Relaxed structures from a DFT study of interstitial O in a stack of monoclinic HfO2(010) between Mo(110) electrodes with 5.6 more O per nm²

They can include metastable forms and reference structures, such as a clean host or a free molecule. Learned potentials proposed many of the starting structures, and made any amorphous part.

A periodic cell (Hf56Mo75O124), relaxed in HSE06:
255
Lattice="10.59 0 0 -1.6816 10.0883 0 -0.1836 -0.7258 30.254" pbc="T T T"
Mo 7.874 5.643 0.028
Mo 7.597 0.494 0.119
Mo 4.981 2.489 0.082
Mo 7.652 3.082 0.108
Mo -0.047 6.475 0.102
Mo 8.119 8.316 0.073
Mo 0.209 9.118 0.142
Mo -0.162 3.816 0.153
Mo 3.772 3.432 2.145
Mo 4.013 6.112 2.133
Mo 4.233 8.788 2.128
Mo 7.01 9.492 2.146
Mo 0.791 0.041 2.161
Mo 3.499 0.716 2.187
Mo 6.192 1.381 2.157
Mo 1.029 2.709 2.191
Mo 9.149 4.77 2.244
Mo 1.313 5.448 2.237
Mo 6.672 6.779 2.229
Mo -1.159 7.407 2.225
Mo 1.542 8.094 2.218
Mo 8.975 2.082 2.252
Mo 6.474 4.092 2.256
Mo 7.431 0.399 4.405
Mo 10.123 1.063 4.403
Mo 2.269 1.739 4.402
Mo 4.969 2.418 4.38
Mo 7.68 3.1 4.388
Mo -0.184 3.751 4.429
Mo 2.522 4.45 4.386
Mo 5.207 5.095 4.404
Mo 7.949 5.771 4.428
Mo 0.063 6.438 4.438
Mo 2.803 7.149 4.41
Mo 5.504 7.79 4.373
Mo 8.223 8.477 4.43
Mo 0.321 9.124 4.419
Mo 3.044 9.805 4.364
Mo 6.214 1.378 6.516
Mo 1.082 2.762 6.546
Mo 3.516 0.75 6.587
Mo 8.944 2.073 6.618
Mo 6.431 4.094 6.577
Mo 9.184 4.78 6.631
Mo 1.297 5.446 6.615
Mo 3.985 6.116 6.626
Mo 6.698 6.774 6.579
Mo 1.55 8.154 6.635
Mo 4.268 8.829 6.645
Mo 6.975 9.437 6.626
Mo 0.795 0.035 6.665
Mo 3.756 3.433 6.65
Mo -1.176 7.428 6.663
Mo 10.208 1.298 8.681
Mo 5.061 2.292 8.684
Mo 7.616 2.921 8.719
Mo 7.883 5.652 8.73
Mo 0.286 9.194 8.721
Mo 3.187 9.783 8.726
Mo 7.491 0.451 8.824
Mo 2.274 1.732 8.777
Mo -0.16 3.907 8.849
Mo 2.402 4.343 8.808
Mo 5.302 5.18 8.84
Mo 2.679 7.18 8.828
Mo 5.526 7.678 8.835
Mo 0.069 6.573 8.945
Mo 8.02 8.419 8.911
O 9.332 0.067 9.97
O 3.562 5.514 10.034
O 9.414 5.438 10.165
O -0.883 8.133 10.151
O 3.976 8.139 10.225
O 2.114 0.341 10.509
O -0.217 2.509 10.487
O 2.416 2.963 10.465
O 6.575 5.251 10.549
O 1.369 7.072 10.519
O 5.04 2.823 10.617
O 6.752 7.882 10.573
O 7.811 2.911 10.695
O 7.035 0.39 10.856
Hf 3.695 1.5 11.445
Hf 8.846 1.375 11.588
Hf 8.022 6.444 11.552
Hf 2.82 6.443 11.749
Hf 0.959 3.439 11.947
Hf 6.351 3.631 11.982
Hf 5.344 8.81 11.97
Hf 0.242 8.896 11.994
O 2.263 9.642 12.064
O 2.581 4.687 12.604
O 7.951 4.824 12.734
O 0.379 -0.096 12.766
O 8.527 -0.232 12.859
O 2.264 2.192 12.942
O -1.219 7.424 12.892
O -0.431 2.317 13.019
O 6.691 7.32 13.049
O 4.064 7.414 12.978
O 4.887 2.299 13.065
O 7.538 2.327 13.149
O 1.436 7.313 13.078
O 0.047 4.779 13.27
O 5.277 4.828 13.295
O 6.097 -0.253 13.502
O 0.705 9.638 13.933
Hf 8.088 8.737 13.99
Hf 3.675 3.682 14.106
Hf 9.001 3.683 14.119
Hf 2.645 8.904 14.084
Hf 1.088 1.104 14.422
Hf 0.14 6.465 14.516
Hf 5.411 6.488 14.539
Hf 6.269 1.426 14.597
O 3.699 5.416 15.185
O 9.052 5.397 15.241
O 4.544 0.414 15.333
O 2.438 2.777 15.538
O -0.21 2.665 15.617
O 7.745 2.807 15.635
O -1.095 7.857 15.597
O 6.856 7.863 15.564
O 5.07 2.861 15.671
O 1.55 7.804 15.651
O 4.204 7.843 15.672
O 7.285 0.355 16.005
O 1.075 5.356 15.958
O 6.368 5.411 15.988
O 1.757 0.464 16.25
Hf 9.009 1.386 16.643
Hf 2.786 6.463 16.687
Hf 8.083 6.484 16.665
Hf 3.595 1.451 16.76
Hf 1.048 3.632 17.07
Hf 6.365 3.69 17.136
Hf 0.186 8.722 17.122
Hf 5.51 8.719 17.108
O 8.994 -0.342 17.747
O 3.609 -0.322 17.82
O 2.781 4.707 17.775
O 8.07 4.754 17.804
O -0.372 2.278 18.172
O 4.914 2.302 18.2
O -1.224 7.341 18.152
O 4.066 7.338 18.196
O 6.712 7.344 18.247
O 2.26 2.319 18.294
O 7.571 2.296 18.263
O 1.425 7.325 18.275
O 6.287 -0.318 18.627
O 0.138 4.714 18.595
O 5.425 4.74 18.633
O 1.014 -0.365 18.727
Hf 3.689 3.705 19.295
Hf 8.995 3.678 19.262
Hf 2.847 8.722 19.286
Hf 8.157 8.724 19.29
Hf 0.984 1.403 19.735
Hf 6.289 1.417 19.723
Hf 0.148 6.437 19.717
Hf 5.432 6.474 19.722
O 4.549 0.364 20.41
O 9.823 0.373 20.393
O 3.696 5.427 20.404
O 8.998 5.41 20.384
O 2.427 2.798 20.805
O 7.716 2.808 20.774
O 1.577 7.854 20.793
O 6.869 7.856 20.777
O -0.228 2.8 20.86
O 5.068 2.801 20.862
O -1.069 7.827 20.869
O 4.223 7.844 20.892
O 7.196 0.374 21.246
O 1.066 5.406 21.232
O 6.352 5.423 21.228
O 1.893 0.381 21.276
Hf 3.644 1.409 21.893
Hf 8.933 1.431 21.888
Hf 2.789 6.473 21.909
Hf 8.087 6.467 21.878
Hf 1.066 3.656 22.323
Hf 6.353 3.684 22.305
Hf 0.223 8.711 22.328
Hf 5.503 8.726 22.337
O 3.632 -0.31 23.046
O 8.93 -0.301 23.021
O 2.792 4.729 23.006
O 8.089 4.734 22.976
O -0.358 2.274 23.389
O 4.918 2.286 23.382
O 7.569 2.298 23.429
O -1.22 7.349 23.398
O 1.426 7.336 23.447
O 4.061 7.348 23.442
O 6.716 7.34 23.444
O 2.28 2.291 23.498
O 6.257 -0.312 23.84
O 0.153 4.722 23.818
O 5.434 4.722 23.829
O 1.024 -0.325 23.876
Hf 3.696 3.677 24.478
Hf 8.998 3.69 24.456
Hf 2.863 8.764 24.531
Hf 8.176 8.754 24.47
Hf 6.269 1.442 24.914
Hf 0.159 6.428 24.913
Hf 5.449 6.444 24.931
Hf 1.027 1.387 24.993
O 3.735 5.353 25.649
O 9.012 5.417 25.591
O 9.952 0.313 25.705
O 4.612 0.357 25.756
O 7.684 2.859 25.909
O 1.604 7.79 25.946
O 6.931 7.864 25.93
O -0.266 2.801 26.015
O 5.078 2.813 26.035
O 2.383 2.857 26.023
O -1.018 7.832 26.134
O 4.261 7.757 26.213
O 7.292 0.341 26.297
O 6.405 5.47 26.428
O 2.096 0.349 26.505
O 1.033 5.404 26.46
Hf 8.883 1.509 27.061
Hf 2.79 6.356 27.135
Hf 8.143 6.49 27.129
Hf 3.685 1.661 27.17
Hf 5.685 8.755 27.391
Hf 6.419 3.733 27.529
Hf 0.311 8.639 27.45
Hf 0.886 3.604 27.595
O 8.062 4.841 28.262
O 8.697 -0.097 28.421
O 7.421 2.21 28.358
O -0.435 2.196 28.53
O 4.743 3.042 28.54
O 6.806 7.386 28.513
O 1.999 7.786 28.485
O 2.18 2.347 28.551
O 2.166 4.93 28.557
O -0.876 7.213 28.733
O 3.924 0.487 28.906
O 4.228 6.047 28.884
O 1.141 -0.282 28.968
O 4.521 8.781 29.08
Mo 9.938 0.396 30.077
Mo 2.161 1.011 30.214
Mo 2.168 3.663 30.24
Mo 5.025 4.477 30.2
Mo 2.491 6.345 30.17
Mo 5.417 7.067 30.193
Mo 2.684 8.993 30.216
